Relaxed crystal structures

Sr3YScAs4 (P4/nmm), relaxed in r2SCAN:
{"group": "P4/nmm", "origin": 2, "cell": {"a": 5.901, "c": 14.495}, "sites": [["Sr", "2a", 0.75, 0.25, 0], ["Sr", "2b", 0.75, 0.25, 0.5], ["Sr", "2c", 0.25, 0.25, 0.1519], ["Y", "2c", 0.25, 0.25, 0.7355], ["Sc", "2c", 0.25, 0.25, 0.35], ["As", "2c", 0.25, 0.25, 0.5195], ["As", "2c", 0.25, 0.25, 0.9438], ["As", "4f", 0.75, 0.25, 0.273]]}

Sr3YScAs4 (P-43n), relaxed in r2SCAN:
{"group": "P-43n", "cell": {"a": 12.837}, "sites": [["Y", "8e", 0.3536, 0.3536, 0.3536], ["Sr", "24i", 0.3496, 0.1415, 0.0963], ["Sc", "2a", 0, 0, 0], ["Sc", "6c", 0.25, 0.5, 0], ["As", "8e", 0.1128, 0.1128, 0.1128], ["As", "24i", 0.1306, 0.3563, 0.3864]]}

Sr3YScAs4 (Pnma), relaxed in r2SCAN:
{"group": "Pnma", "cell": {"a": 13.339, "b": 4.426, "c": 17.593}, "sites": [["As", "4c", 0.2472, 0.25, 1.0012], ["As", "4c", 0.2443, 0.75, 0.2182], ["As", "4c", 0.9839, 0.25, 0.1064], ["As", "4c", 0.4975, 0.25, 0.1333], ["Y", "4c", 0.1032, 0.75, 0.0427], ["Sc", "4c", 0.2979, 0.25, 0.1486], ["Sr", "4c", 0.4066, 0.75, 0.0309], ["Sr", "4c", 0.2561, 0.75, 0.8563], ["Sr", "4c", 0.4986, 0.75, 0.2599]]}

Sr3ScAs3 (Cmcm), relaxed in r2SCAN:
{"group": "Cmcm", "cell": {"a": 4.346, "b": 14.359, "c": 13.546}, "sites": [["Sr", "4a", 0, 0, 0], ["Sr", "8f", 0, 0.2829, 0.1198], ["Sc", "4c", 0, 0.535, 0.25], ["As", "4c", 0, 0.9167, 0.25], ["As", "8f", 0, 0.6337, 0.0877]]}

Sr3YScAs4 (Cm), relaxed in r2SCAN:
{"group": "Cm", "cell": {"a": 14.165, "b": 4.287, "c": 68.408, "beta": 87.67}, "sites": [["As", "2a", 0.917, 0, 0], ["Sc", "2a", 0.5349, 0, -0.0002], ["As", "2a", 0.6344, 0, 0.0315], ["As", "2a", 0.6305, 0, 0.9663], ["Sr", "2a", 0.2884, 0, 0.0272], ["Sr", "2a", 0.2737, 0, 0.9773], ["As", "2a", 0.0738, 0, 0.0997], ["Sc", "2a", 0.4536, 0, 0.1004], ["As", "2a", 0.3502, 0, 0.1326], ["As", "2a", 0.3614, 0, 0.068], ["Sr", "2a", 0.701, 0, 0.1262], ["Sr", "2a", 0.7085, 0, 0.0741], ["As", "2a", 0.8878, 0, 0.1998], ["Sc", "2a", 0.5079, 0, 0.2002], ["As", "2a", 0.5999, 0, 0.2324], ["As", "2a", 0.611, 0, 0.1675], ["Sr", "2a", 0.2521, 0, 0.2263], ["Sr", "2a", 0.2594, 0, 0.1745], ["As", "2a", 0.0365, 0, 0.2997], ["Sc", "2a", 0.4163, 0, 0.3001], ["As", "2a", 0.3118, 0, 0.3323], ["As", "2a", 0.3256, 0, 0.2675], ["Sr", "2a", 0.662, 0, 0.3262], ["Sr", "2a", 0.6742, 0, 0.2743], ["As", "2a", 0.8487, 0, 0.3996], ["Sc", "2a", 0.4687, 0, 0.4001], ["As", "2a", 0.5605, 0, 0.4323], ["As", "2a", 0.5723, 0, 0.3675], ["Sr", "2a", 0.2127, 0, 0.4262], ["Sr", "2a", 0.221, 0, 0.3743], ["As", "2a", -0.0029, 0, 0.4996], ["Sc", "2a", 0.3769, 0, 0.5001], ["As", "2a", 0.2726, 0, 0.5323], ["As", "2a", 0.2862, 0, 0.4674], ["Sr", "2a", 0.6231, 0, 0.5261], ["Sr", "2a", 0.6347, 0, 0.4742], ["As", "2a", 0.8106, 0, 0.5996], ["Sc", "2a", 0.4306, 0, 0.5999], ["As", "2a", 0.5238, 0, 0.6318], ["As", "2a", 0.5333, 0, 0.5672], ["Sr", "2a", 0.1771, 0, 0.6264], ["Sr", "2a", 0.1816, 0, 0.5743], ["As", "2a", 0.9658, 0, 0.699], ["Sc", "2a", 0.3453, 0, 0.7005], ["As", "2a", 0.2474, 0, 0.7336], ["As", "2a", 0.2504, 0, 0.6681], ["Sr", "2a", 0.6062, 0, 0.7242], ["Sr", "2a", 0.5972, 0, 0.6734], ["Sr", "2a", 0.9991, 0, 0.0503], ["Sr", "2a", 0.9794, 0, 0.1507], ["Sr", "2a", 0.9637, 0, 0.2506], ["Sr", "2a", 0.9409, 0, 0.3505], ["Sr", "2a", 0.9242, 0, 0.4505], ["Sr", "2a", 0.9018, 0, 0.5503], ["Sr", "2a", 0.8879, 0, 0.6507], ["As", "2a", 0.5234, 0, 0.7646], ["As", "2a", 0.7816, 0, 0.7892], ["As", "2a", 0.0487, 0, 0.8141], ["As", "2a", 0.3139, 0, 0.8395], ["As", "2a", 0.5798, 0, 0.8646], ["As", "2a", 0.845, 0, 0.8899], ["As", "2a", 0.1111, 0, 0.9153], ["As", "2a", 0.3786, 0, 0.9397], ["Sr", "2a", 0.8842, 0, 0.7485], ["Y", "2a", 0.1514, 0, 0.7751], ["Y", "2a", 0.4145, 0, 0.8006], ["Y", "2a", 0.6798, 0, 0.8259], ["Y", "2a", 0.946, 0, 0.8509], ["Y", "2a", 0.212, 0, 0.8763], ["Y", "2a", 0.4778, 0, 0.9012], ["Y", "2a", 0.7435, 0, 0.9266], ["Y", "2a", 0.0077, 0, 0.9515]]}

Sr3ScAs3 (Pnma), relaxed in r2SCAN:
{"group": "Pnma", "cell": {"a": 12.914, "b": 4.501, "c": 14.415}, "sites": [["Sr", "4c", 0.2706, 0.25, 0.2911], ["Sr", "4c", 0.5733, 0.25, 0.4005], ["Sr", "4c", 0.3511, 0.25, 0.9999], ["Sc", "4c", 0.5495, 0.25, 0.7965], ["As", "4c", 0.5978, 0.25, 0.6177], ["As", "4c", 0.7382, 0.25, 0.8694], ["As", "4c", 0.0416, 0.25, 0.3551]]}

Sr3YScAs4 (Cmc21), relaxed in r2SCAN:
{"group": "Cmc2_1", "cell": {"a": 4.368, "b": 56.775, "c": 12.69}, "sites": [["As", "4a", 0, 0.0345, 0.598], ["As", "4a", 0, 0.0305, 0.2388], ["As", "4a", 0, 0.528, 0.9578], ["Sr", "4a", 0, 0.51, 0.7317], ["Sr", "4a", 0, 0.5403, 0.4251], ["Sc", "4a", 0, 0.0114, 0.048], ["Sr", "4a", 0, 0.0631, 0.8467], ["Sr", "4a", 0, 0.5651, 0.1515], ["As", "4a", 0, 0.5965, 0.3868], ["As", "4a", 0, 0.6634, 0.8924], ["As", "4a", 0, 0.6647, 0.2514], ["As", "4a", 0, 0.5965, 0.7608], ["As", "4a", 0, 0.1014, 0.0387], ["As", "4a", 0, 0.1514, 0.5449], ["Sr", "4a", 0, 0.1219, 0.2607], ["Sr", "4a", 0, 0.1348, 0.7709], ["Sr", "4a", 0, 0.0912, 0.5632], ["Sr", "4a", 0, 0.1665, 0.0696], ["Sc", "4a", 0, 0.6431, 0.4353], ["Sc", "4a", 0, 0.6169, 0.9485], ["Sr", "4a", 0, 0.6812, 0.6621], ["As", "4a", 0, 0.2182, 0.0678], ["As", "4a", 0, 0.2284, 0.4042], ["As", "4a", 0, 0.2238, 0.7219], ["Y", "4a", 0, 0.7181, 0.2492], ["Y", "4a", 0, 0.7351, 0.5589], ["Y", "4a", 0, 0.7202, 0.8958]]}

Sr3YScAs4 (Pnma), relaxed in r2SCAN:
{"group": "Pnma", "cell": {"a": 17.302, "b": 4.257, "c": 14.448}, "sites": [["As", "4c", 0.212, 0.25, 0.7818], ["Sc", "4c", 0.2817, 0.25, 0.3934], ["As", "4c", 0.1677, 0.25, 0.5103], ["As", "4c", 0.403, 0.25, 0.4963], ["As", "4c", 0.0325, 0.25, 0.2372], ["Sr", "4c", 0.1841, 0.25, 0.1146], ["Sr", "4c", 0.3834, 0.25, 0.155], ["Y", "4c", 0.0298, 0.25, 0.8795], ["Sr", "4c", 0.392, 0.25, 0.8648]]}

Sr3LaScAs4 (Pnma), relaxed in r2SCAN:
{"group": "Pnma", "cell": {"a": 17.586, "b": 4.344, "c": 14.57}, "sites": [["As", "4c", 0.2157, 0.25, 0.7861], ["Sc", "4c", 0.2778, 0.25, 0.3965], ["As", "4c", 0.1669, 0.25, 0.5142], ["As", "4c", 0.3979, 0.25, 0.4996], ["As", "4c", 0.0334, 0.25, 0.2468], ["Sr", "4c", 0.1823, 0.25, 0.121], ["Sr", "4c", 0.3805, 0.25, 0.156], ["La", "4c", 0.0319, 0.25, 0.8756], ["Sr", "4c", 0.3929, 0.25, 0.8719]]}

Sr3YScAs4 (P21/m), relaxed in r2SCAN:
{"group": "P2_1/m", "cell": {"a": 33.806, "b": 4.32, "c": 14.294, "beta": 90.67}, "sites": [["As", "2e", 0.0349, 0.25, 0.6177], ["As", "2e", 0.0186, 0.25, 0.1426], ["As", "2e", 0.0916, 0.25, 0.8677], ["As", "2e", 0.1065, 0.75, 0.37], ["As", "2e", 0.1588, 0.75, 0.12], ["As", "2e", 0.1781, 0.75, 0.6463], ["Sr", "2e", 0.0896, 0.75, 0.7038], ["Sr", "2e", 0.1059, 0.25, 0.2073], ["Sr", "2e", 0.032, 0.25, 0.4018], ["Sr", "2e", 0.1643, 0.75, 0.9021], ["Sr", "2e", 0.0568, 0.75, -0.001], ["Sr", "2e", 0.1416, 0.25, 0.5018], ["Sc", "2e", 0.0188, 0.25, 0.7962], ["Sc", "2e", 0.1789, 0.75, 0.297], ["As", "2e", 0.2172, 0.25, 0.3611], ["As", "2e", 0.2307, 0.25, 0.8916], ["Sr", "2e", 0.225, 0.25, 0.1034], ["Sc", "2e", 0.216, 0.25, 0.7129], ["Sr", "2e", 0.2518, 0.75, 0.5073], ["As", "2e", 0.2945, 0.75, 0.1791], ["As", "2e", 0.2884, 0.25, 0.6498], ["Sr", "2e", 0.2889, 0.75, 0.8143], ["Sr", "2e", 0.3415, 0.25, 0.0421], ["As", "2e", 0.3718, 0.75, 0.9026], ["Sc", "2e", 0.293, 0.25, 0.2918], ["As", "2e", 0.349, 0.25, 0.4133], ["Sr", "2e", 0.3488, 0.75, 0.5657], ["As", "2e", 0.4216, 0.25, 0.141], ["As", "2e", 0.4281, 0.75, 0.6573], ["As", "2e", 0.4778, 0.25, 0.8834], ["As", "2e", 0.4712, 0.75, 0.3894], ["Y", "2e", 0.4054, 0.25, 0.7923], ["Sr", "2e", 0.3886, 0.75, 0.2819], ["Y", "2e", 0.4521, 0.25, 0.5247], ["Y", "2e", 0.4471, 0.75, 0.0168], ["Y", "2e", 0.4938, 0.25, 0.2473]]}

Sr3YScAs4 (P21/m), relaxed in r2SCAN:
{"group": "P2_1/m", "cell": {"a": 15.257, "b": 4.221, "c": 8.832, "beta": 110.6}, "sites": [["As", "2e", 0.3614, 0.75, 0.5163], ["As", "2e", 0.1021, 0.25, 0.2095], ["As", "2e", 0.3398, 0.25, 0.078], ["As", "2e", 0.1177, 0.25, 0.669], ["Sc", "2e", 0.285, 0.25, 0.3294], ["Sr", "2e", 0.1144, 0.75, 0.9588], ["Sr", "2e", 0.2914, 0.75, 0.8032], ["Y", "2e", 0.0813, 0.75, 0.4189], ["Sr", "2e", 0.4805, 0.75, 0.2806]]}

Sr3LaScAs4 (P21/m), relaxed in r2SCAN:
{"group": "P2_1/m", "cell": {"a": 33.868, "b": 4.414, "c": 14.559, "beta": 91.33}, "sites": [["As", "2e", 0.0351, 0.25, 0.6198], ["As", "2e", 0.0178, 0.25, 0.144], ["As", "2e", 0.0896, 0.25, 0.8719], ["As", "2e", 0.1049, 0.75, 0.3728], ["As", "2e", 0.1558, 0.75, 0.1257], ["As", "2e", 0.1743, 0.75, 0.653], ["Sr", "2e", 0.0873, 0.75, 0.7114], ["Sr", "2e", 0.1047, 0.25, 0.2132], ["Sr", "2e", 0.0306, 0.25, 0.404], ["Sr", "2e", 0.1618, 0.75, 0.9092], ["Sr", "2e", 0.056, 0.75, 0.0012], ["Sr", "2e", 0.1373, 0.25, 0.5061], ["Sc", "2e", 0.0177, 0.25, 0.7966], ["Sc", "2e", 0.1772, 0.75, 0.3014], ["As", "2e", 0.2132, 0.25, 0.368], ["As", "2e", 0.2263, 0.25, 0.8959], ["Sr", "2e", 0.221, 0.25, 0.108], ["Sc", "2e", 0.2109, 0.25, 0.7189], ["Sr", "2e", 0.2442, 0.75, 0.5164], ["As", "2e", 0.2886, 0.75, 0.1907], ["As", "2e", 0.2829, 0.25, 0.6533], ["Sr", "2e", 0.2824, 0.75, 0.8165], ["Sr", "2e", 0.3352, 0.25, 0.0503], ["As", "2e", 0.3627, 0.75, 0.9125], ["Sc", "2e", 0.2891, 0.25, 0.2998], ["As", "2e", 0.3476, 0.25, 0.4155], ["Sr", "2e", 0.3423, 0.75, 0.5632], ["As", "2e", 0.4164, 0.25, 0.1483], ["As", "2e", 0.4211, 0.75, 0.6569], ["As", "2e", 0.474, 0.25, 0.8835], ["As", "2e", 0.4716, 0.75, 0.3886], ["La", "2e", 0.3953, 0.25, 0.7926], ["Sr", "2e", 0.3855, 0.75, 0.2854], ["La", "2e", 0.4463, 0.25, 0.52], ["La", "2e", 0.4436, 0.75, 0.0208], ["La", "2e", 0.4954, 0.25, 0.2486]]}

Sr3YScAs4 (Pnma), relaxed in r2SCAN:
{"group": "Pnma", "cell": {"a": 16.553, "b": 4.346, "c": 14.77}, "sites": [["Sr", "4c", 0.0017, 0.25, 0.113], ["Sr", "4c", 0.171, 0.25, 0.637], ["Sr", "4c", 0.2229, 0.25, 0.9255], ["Y", "4c", 0.0452, 0.25, 0.3944], ["Sc", "4c", 0.3606, 0.25, 0.7145], ["As", "4c", 0.0096, 0.25, 0.7344], ["As", "4c", 0.2147, 0.25, 0.2754], ["As", "4c", 0.3694, 0.25, 0.5374], ["As", "4c", 0.3937, 0.25, 0.0079]]}
